Relaxed structures from a DFT study of the In vacancy at the perfect screw dislocation in InP (F-43m)

They can include metastable forms and reference structures, such as a clean host or a free molecule. Learned potentials proposed many of the starting structures, and made any amorphous part.

The defect in the dipole's cell (In287P288, charge +3), relaxed in r2SCAN:
575
Lattice="22.1075 -20.4519 2.0873 21.4886 20.4519 -2.0897 0 0 16.707" pbc="T T T"
In 31.331 10.65 -1.025
P 14.398 9.736 -0.815
P 28.913 9.827 -0.804
In 14.39 7.175 -0.717
P 26.503 6.441 -0.613
P 21.65 9.809 -0.563
In 16.807 10.594 -0.633
In 24.056 10.685 -0.608
P 16.802 13.151 -0.586
In 26.462 14.108 -0.633
P 19.253 6.378 -0.547
In 21.653 7.255 -0.528
P 24.05 13.239 -0.525
In 19.207 14.023 -0.488
In 19.275 3.827 -0.391
P 19.181 16.577 -0.311
In 21.58 17.464 -0.299
In 24.184 0.461 -0.033
P 21.469 20.009 0.006
P 39.948 -0.486 0.074
In 42.343 0.416 0.053
In 6.008 0.496 0.117
In 34.896 0.383 0.231
In 14.702 -3.071 0.409
In 29.372 -2.866 0.429
P 5.913 3.036 0.419
In 37.453 3.796 0.478
P 12.351 -4.043 0.74
P 35.031 2.937 0.666
In 8.324 3.847 0.677
P 31.69 -7.157 0.824
In 12.291 -6.558 0.819
P 8.33 6.419 0.774
In 32.574 7.238 0.903
P 10.755 9.789 0.991
P 32.56 9.791 1.026
P 34.032 -3.634 1.143
In 30.136 3.839 1.134
In 10.746 7.216 1.115
P 9.843 -7.249 1.187
In 34.072 -6.202 1.232
P 30.162 6.392 1.191
In 13.178 10.6 1.233
In 27.695 10.707 1.309
P 13.229 2.89 1.371
P 15.616 6.34 1.405
P 27.699 13.263 1.418
P 11.146 -0.611 1.523
In 18.023 7.205 1.525
In 25.274 7.294 1.479
P 18.02 9.762 1.471
P 25.283 9.846 1.466
In 20.425 10.636 1.528
In 15.589 13.989 1.499
In 7.336 -2.877 1.574
P 27.755 3.023 1.59
In 15.623 3.781 1.571
P 22.874 6.415 1.568
P 20.416 13.191 1.598
In 22.822 14.068 1.585
P 4.938 -3.787 1.658
P 20.495 2.971 1.728
In 22.884 3.864 1.709
In 36.405 -3.088 1.756
P 22.782 16.619 1.775
P 25.48 -0.411 2.044
In 13.458 0.383 2
In 27.859 0.497 1.96
P 18.207 -0.461 2.108
In 20.592 0.429 2.056
In 2.367 0.45 2.103
P 36.306 -0.505 2.154
P 7.222 -0.358 2.184
In 38.722 0.403 2.164
P 20.798 -17.487 2.416
In 23.206 -16.602 2.419
P 23.174 -3.821 2.357
In 18.288 -3.01 2.376
In 25.59 -2.959 2.38
P 20.755 -7.251 2.548
In 23.162 -6.381 2.548
P 15.891 -3.888 2.522
P 38.674 2.944 2.524
In 4.715 3.87 2.525
P 23.184 -14.045 2.565
In 18.357 -13.237 2.612
In 25.593 -13.179 2.641
In 20.758 -9.811 2.609
P 15.94 -14.102 2.721
P 18.347 -10.681 2.667
P 25.598 -10.614 2.663
P 28.022 -7.179 2.702
In 15.901 -6.441 2.662
P 30.523 -3.75 2.662
In 11.035 -3.015 2.699
In 28.006 -9.747 2.802
P 9.548 3.12 2.838
In 33.866 3.834 2.823
In 13.497 -9.848 2.884
P 13.496 -7.297 2.921
In 30.439 -6.341 2.865
P 33.796 6.378 2.956
In 9.473 0.585 3.094
In 31.339 10.679 3.147
P 35.294 -7.294 3.269
In 8.629 -6.325 3.321
P 31.39 3.115 3.266
P 11.983 6.345 3.255
In 28.914 7.282 3.296
In 32.967 -3.141 3.371
In 11.984 3.772 3.384
P 14.387 9.753 3.365
P 28.922 9.834 3.36
P 8.661 -3.755 3.526
In 14.394 7.19 3.463
In 16.8 10.596 3.549
In 26.458 14.094 3.544
P 19.24 6.364 3.633
P 26.51 6.437 3.551
P 21.644 9.801 3.616
In 24.05 10.678 3.567
P 16.797 13.156 3.599
P 16.849 2.927 3.713
In 26.5 3.893 3.669
In 21.642 7.246 3.65
P 24.045 13.231 3.654
In 19.202 14.03 3.696
P 37.721 -3.906 3.775
In 3.698 -2.954 3.798
P 24.121 3 3.803
In 19.252 3.808 3.786
In 40.106 -3.016 3.889
P 19.173 16.587 3.89
In 21.572 17.47 3.898
In 31.17 0.752 3.967
P 21.846 -0.44 4.136
In 16.893 0.39 4.131
In 24.221 0.458 4.09
P 14.46 -0.484 4.246
P 39.996 -0.467 4.19
P 3.515 -0.421 4.186
P 28.97 -0.401 4.174
In 42.392 0.421 4.211
P 21.442 20.015 4.219
In 5.892 0.448 4.262
In 35.361 0.43 4.335
In 21.922 -2.989 4.419
P 24.419 -17.454 4.489
In 19.598 -16.634 4.532
P 19.523 -3.865 4.462
P 26.76 -3.798 4.548
In 19.534 -6.419 4.631
In 14.636 -3.028 4.583
In 29.171 -2.976 4.63
P 5.936 3.011 4.6
P 19.567 -14.079 4.685
P 26.801 -14.025 4.736
In 21.977 -13.207 4.662
P 21.965 -10.649 4.702
In 24.375 -9.786 4.738
P 17.13 -7.289 4.732
P 24.367 -7.223 4.662
P 33.075 -0.687 4.73
In 37.489 3.817 4.658
In 14.738 -13.251 4.842
In 17.138 -9.842 4.768
In 26.774 -6.367 4.753
P 35.075 2.93 4.84
In 29.211 -13.181 4.918
P 14.727 -10.706 4.93
P 29.213 -10.621 4.906
P 12.196 -3.773 4.888
In 8.32 3.953 4.9
P 31.649 -7.258 5
In 12.236 -6.363 4.987
P 8.312 6.487 4.967
In 31.635 -9.826 5.131
In 32.578 7.257 5.081
P 10.753 9.775 5.178
P 32.558 9.804 5.199
In 10.752 7.21 5.294
P 9.838 -7.212 5.367
In 34.102 -6.592 5.377
P 34.175 -4.058 5.431
In 30.065 3.967 5.402
P 30.139 6.483 5.385
In 13.179 10.558 5.45
In 27.694 10.682 5.483
P 13.212 2.829 5.585
P 15.602 6.326 5.591
In 25.275 7.286 5.646
P 25.28 9.834 5.637
P 27.686 13.237 5.597
In 7.355 -2.924 5.731
P 22.877 6.403 5.737
In 18.013 7.195 5.706
P 18.013 9.757 5.651
In 20.422 10.634 5.707
In 15.588 13.973 5.691
P 4.941 -3.806 5.838
P 27.712 3.044 5.783
In 15.609 3.757 5.766
P 20.412 13.193 5.781
In 22.821 14.07 5.765
In 36.52 -3.1 5.871
P 20.495 2.963 5.894
In 22.883 3.853 5.874
In 9.447 0.546 6.05
P 22.782 16.624 5.963
P 18.208 -0.475 6.195
In 20.589 0.418 6.175
In 27.68 0.519 6.185
P 36.565 -0.553 6.311
P 7.105 -0.419 6.317
P 25.353 -0.424 6.25
In 2.355 0.447 6.327
In 38.911 0.398 6.35
In 13.357 0.347 6.435
In 18.277 -3.02 6.524
P 20.81 -17.486 6.593
In 23.213 -16.609 6.594
P 15.882 -3.901 6.649
P 23.104 -3.838 6.553
In 25.496 -2.973 6.586
P 23.185 -14.054 6.743
P 20.733 -7.259 6.734
In 23.137 -6.396 6.732
P 38.697 2.93 6.697
In 4.71 3.862 6.68
In 18.361 -13.23 6.79
In 25.592 -13.19 6.821
P 25.579 -10.632 6.841
In 20.75 -9.816 6.791
In 15.901 -6.453 6.819
P 30.385 -3.863 6.798
P 15.946 -14.09 6.909
P 18.34 -10.678 6.852
P 27.976 -7.233 6.872
In 13.496 -9.842 7.021
In 27.99 -9.797 6.973
P 13.486 -7.292 7.018
In 30.395 -6.438 7.034
P 33.008 -0.701 6.959
P 9.537 2.984 6.971
In 33.836 3.821 6.978
In 11.044 -3.127 7.133
P 33.782 6.365 7.128
In 31.331 10.652 7.336
In 32.799 -3.244 7.351
P 11.968 6.338 7.434
P 35.292 -7.339 7.529
In 8.61 -6.352 7.513
P 31.351 3.105 7.454
In 11.937 3.77 7.54
In 28.899 7.29 7.522
P 11.152 -0.611 7.614
P 14.384 9.741 7.575
P 28.911 9.834 7.553
P 8.615 -3.797 7.739
In 31.014 0.651 7.658
P 26.492 6.451 7.737
In 14.385 7.176 7.654
In 16.798 10.59 7.734
In 24.06 10.676 7.743
In 26.466 14.1 7.719
P 19.257 6.371 7.808
In 21.659 7.246 7.825
P 21.654 9.8 7.79
P 16.783 13.152 7.795
P 24.054 13.231 7.828
P 16.889 2.933 7.895
In 26.461 3.914 7.861
In 19.192 14.024 7.88
P 37.673 -3.92 7.986
In 3.702 -2.942 7.976
P 24.091 3 7.988
In 19.282 3.819 7.964
In 40.068 -3.029 8.086
P 19.131 16.578 8.091
In 21.543 17.458 8.082
P 21.75 -0.443 8.324
P 28.905 -0.436 8.342
In 17.114 0.405 8.305
In 35.195 0.352 8.265
In 24.118 0.46 8.298
P 14.78 -0.531 8.399
P 3.591 -0.405 8.378
In 42.349 0.41 8.437
P 21.434 20.002 8.406
P 39.953 -0.488 8.469
In 5.999 0.489 8.481
P 19.47 -3.868 8.643
In 21.863 -2.991 8.608
P 24.412 -17.455 8.674
In 19.611 -16.629 8.711
P 26.706 -3.822 8.721
In 21.976 -13.214 8.838
P 24.346 -7.239 8.84
In 19.509 -6.423 8.814
In 14.709 -3.071 8.763
In 29.11 -3.009 8.78
P 5.91 3.03 8.78
In 37.442 3.762 8.811
P 19.567 -14.081 8.861
P 26.8 -14.031 8.917
P 21.957 -10.658 8.88
In 24.365 -9.799 8.919
P 17.102 -7.287 8.915
In 26.749 -6.39 8.924
In 14.722 -13.237 9.02
In 17.117 -9.842 8.95
P 35.013 2.84 8.971
In 8.321 3.839 9.037
In 29.204 -13.173 9.131
P 14.696 -10.683 9.107
P 29.206 -10.616 9.096
P 12.356 -4.042 9.094
P 8.327 6.41 9.137
P 31.624 -7.262 9.18
In 12.293 -6.557 9.176
In 31.634 -9.835 9.317
In 32.571 7.225 9.273
P 10.751 9.771 9.36
P 32.558 9.778 9.385
P 9.845 -7.247 9.544
P 34.047 -3.883 9.502
In 10.747 7.199 9.479
In 34.034 -6.47 9.552
In 30.062 3.894 9.612
P 30.141 6.428 9.578
In 13.158 10.62 9.625
P 13.232 2.89 9.728
In 27.696 10.704 9.67
P 15.617 6.342 9.77
In 25.275 7.29 9.844
P 18.023 9.757 9.827
P 25.285 9.841 9.821
P 27.703 13.261 9.772
In 7.339 -2.88 9.929
P 11.152 -0.61 9.877
In 15.627 3.781 9.93
P 22.878 6.405 9.924
In 18.027 7.199 9.88
In 20.43 10.629 9.881
In 15.558 14.006 9.868
In 22.824 14.06 9.937
P 4.942 -3.794 10.015
In 36.433 -3.051 10.05
P 27.686 3.06 9.959
P 20.418 13.185 9.952
P 20.501 2.961 10.088
In 22.889 3.855 10.077
P 22.781 16.611 10.129
In 27.649 0.552 10.339
P 25.332 -0.423 10.407
In 13.464 0.383 10.355
In 20.603 0.421 10.431
P 18.215 -0.467 10.469
P 36.15 -0.522 10.492
P 7.227 -0.36 10.54
In 2.34 0.443 10.479
In 38.627 0.365 10.539
P 23.076 -3.847 10.724
In 18.289 -3.017 10.737
P 20.798 -17.493 10.781
In 23.205 -16.611 10.781
In 25.459 -2.969 10.757
P 23.174 -14.057 10.925
P 20.724 -7.272 10.908
In 23.127 -6.404 10.911
P 15.891 -3.893 10.879
P 30.335 -3.839 10.945
P 38.629 2.909 10.876
In 4.709 3.866 10.885
In 18.341 -13.258 10.965
In 25.583 -13.198 10.999
P 18.328 -10.701 11.023
P 25.573 -10.636 11.021
In 20.739 -9.83 10.968
In 15.9 -6.447 11.02
P 15.922 -14.135 11.069
P 27.959 -7.224 11.051
In 11.042 -3.015 11.053
In 13.495 -9.855 11.244
In 27.98 -9.786 11.154
In 30.369 -6.417 11.2
P 9.551 3.122 11.195
In 33.839 3.741 11.171
P 13.494 -7.304 11.279
P 33.785 6.303 11.301
In 9.479 0.585 11.448
In 32.734 -3.186 11.501
In 31.34 10.677 11.506
P 31.376 2.999 11.63
P 11.985 6.348 11.618
P 35.239 -7.246 11.705
In 8.632 -6.326 11.676
In 11.987 3.773 11.742
In 28.91 7.294 11.694
P 14.38 9.777 11.739
P 28.921 9.843 11.729
In 14.391 7.206 11.823
P 8.668 -3.756 11.879
P 26.506 6.445 11.925
In 16.801 10.602 11.899
In 24.055 10.673 11.922
P 16.791 13.162 11.945
In 26.463 14.093 11.895
P 19.246 6.357 11.986
In 21.647 7.24 12.006
P 21.65 9.794 11.967
P 24.052 13.225 12.003
In 19.2 14.03 12.044
P 16.855 2.92 12.067
In 19.259 3.802 12.145
In 26.492 3.904 12.082
P 37.552 -3.886 12.19
In 3.697 -2.958 12.15
P 24.12 2.998 12.183
P 19.147 16.586 12.228
In 21.554 17.468 12.239
In 39.987 -3.028 12.275
In 31.019 0.65 12.396
P 3.52 -0.425 12.542
P 21.855 -0.44 12.528
P 28.793 -0.403 12.471
In 16.902 0.384 12.492
In 24.235 0.46 12.527
P 14.465 -0.485 12.603
P 39.855 -0.48 12.606
In 42.289 0.403 12.592
In 5.895 0.451 12.615
P 21.432 20.013 12.553
P 19.511 -3.873 12.834
In 21.906 -2.99 12.814
In 35.094 0.256 12.781
P 24.411 -17.46 12.853
In 19.564 -16.658 12.886
P 26.673 -3.815 12.89
In 14.64 -3.03 12.941
In 29.042 -2.944 12.899
P 19.546 -14.102 13.04
In 21.959 -13.222 13.019
P 24.349 -7.234 13.022
In 19.526 -6.429 12.998
P 32.754 -1.052 13.012
P 5.94 3.015 12.955
In 37.408 3.74 13.012
P 26.797 -14.027 13.095
P 21.952 -10.663 13.06
In 17.126 -9.861 13.128
In 24.362 -9.796 13.098
P 17.123 -7.306 13.092
In 26.752 -6.374 13.111
In 14.721 -13.29 13.195
P 12.199 -3.774 13.244
P 34.985 2.815 13.209
In 29.205 -13.181 13.278
P 14.717 -10.739 13.285
P 29.204 -10.618 13.263
P 31.617 -7.266 13.333
In 12.237 -6.364 13.344
In 8.324 3.962 13.256
P 8.319 6.499 13.323
In 32.582 7.233 13.431
In 31.627 -9.838 13.494
P 10.757 9.801 13.538
P 32.561 9.787 13.547
P 9.839 -7.214 13.722
P 30.157 6.436 13.745
In 10.756 7.23 13.653
In 34.006 -6.507 13.815
P 33.902 -3.884 13.757
In 30.127 3.906 13.793
In 13.168 10.631 13.809
In 27.69 10.692 13.846
P 13.213 2.828 13.938
P 15.609 6.32 13.935
In 25.273 7.291 14.018
P 18.02 9.757 13.994
P 25.278 9.839 13.998
P 27.685 13.244 13.955
In 15.588 13.999 14.032
In 7.363 -2.923 14.079
In 15.61 3.753 14.114
P 22.876 6.407 14.099
In 18.016 7.196 14.053
In 20.427 10.633 14.053
P 20.422 13.191 14.12
In 22.829 14.07 14.109
P 4.95 -3.807 14.183
P 27.753 3.033 14.159
In 22.887 3.857 14.248
In 36.344 -3.057 14.334
P 20.499 2.965 14.258
P 22.796 16.625 14.288
In 9.453 0.549 14.4
P 18.216 -0.476 14.56
In 20.599 0.421 14.557
P 7.113 -0.418 14.666
P 25.478 -0.394 14.661
In 2.348 0.451 14.668
In 27.862 0.519 14.671
In 13.354 0.346 14.788
In 38.683 0.365 14.767
P 20.779 -17.497 14.95
P 23.145 -3.823 14.928
P 30.541 -3.638 14.936
In 18.278 -3.02 14.894
P 32.527 -2.506 14.86
P 36.252 -0.537 14.86
In 23.192 -16.612 14.95
P 15.883 -3.904 15.01
In 25.547 -2.945 14.99
In 4.711 3.877 15.029
P 23.186 -14.05 15.097
In 18.333 -13.262 15.146
In 20.744 -9.822 15.15
P 20.743 -7.26 15.095
In 23.149 -6.385 15.099
P 38.646 2.914 15.06
In 25.598 -13.166 15.177
P 18.333 -10.701 15.209
P 25.61 -10.597 15.194
P 28.051 -7.136 15.219
In 15.9 -6.456 15.177
P 15.916 -14.149 15.262
In 28.026 -9.728 15.33
P 9.54 2.987 15.322
In 13.495 -9.852 15.374
P 13.486 -7.3 15.372
In 30.495 -6.323 15.376
In 33.782 3.823 15.363
In 11.043 -3.126 15.486
P 33.796 6.371 15.478
P 31.413 2.884 15.754
P 11.971 6.343 15.785
P 35.262 -7.249 15.917
In 8.609 -6.35 15.867
In 11.938 3.775 15.891
In 28.912 7.28 15.866
P 11.149 -0.611 15.967
P 8.614 -3.795 16.092
P 16.885 2.935 16.245
In 26.493 3.899 16.228
P 37.647 -3.907 16.348
In 3.713 -2.938 16.315
In 40.048 -3.031 16.428
P 24.113 3.002 16.35
In 31.902 0.425 16.566
P 3.603 -0.401 16.71
P 21.8 -0.431 16.692
P 29.361 -0.314 16.719
In 17.104 0.408 16.655
P 14.773 -0.531 16.751
P 24.411 -17.45 17.022
P 19.496 -3.857 17.003
In 21.896 -2.98 16.977
In 19.572 -16.647 17.064
P 26.923 -3.756 17.054
P 19.56 -14.09 17.214
In 21.972 -13.209 17.189
P 21.978 -10.647 17.231
P 24.408 -7.201 17.192
In 19.52 -6.413 17.17
P 26.812 -14.012 17.268
In 17.122 -9.838 17.303
In 24.389 -9.769 17.27
P 17.112 -7.281 17.269
In 26.819 -6.327 17.285
In 14.727 -13.238 17.372
P 29.233 -10.57 17.447
In 29.214 -13.136 17.481
P 14.703 -10.682 17.458
In 31.656 -9.748 17.665
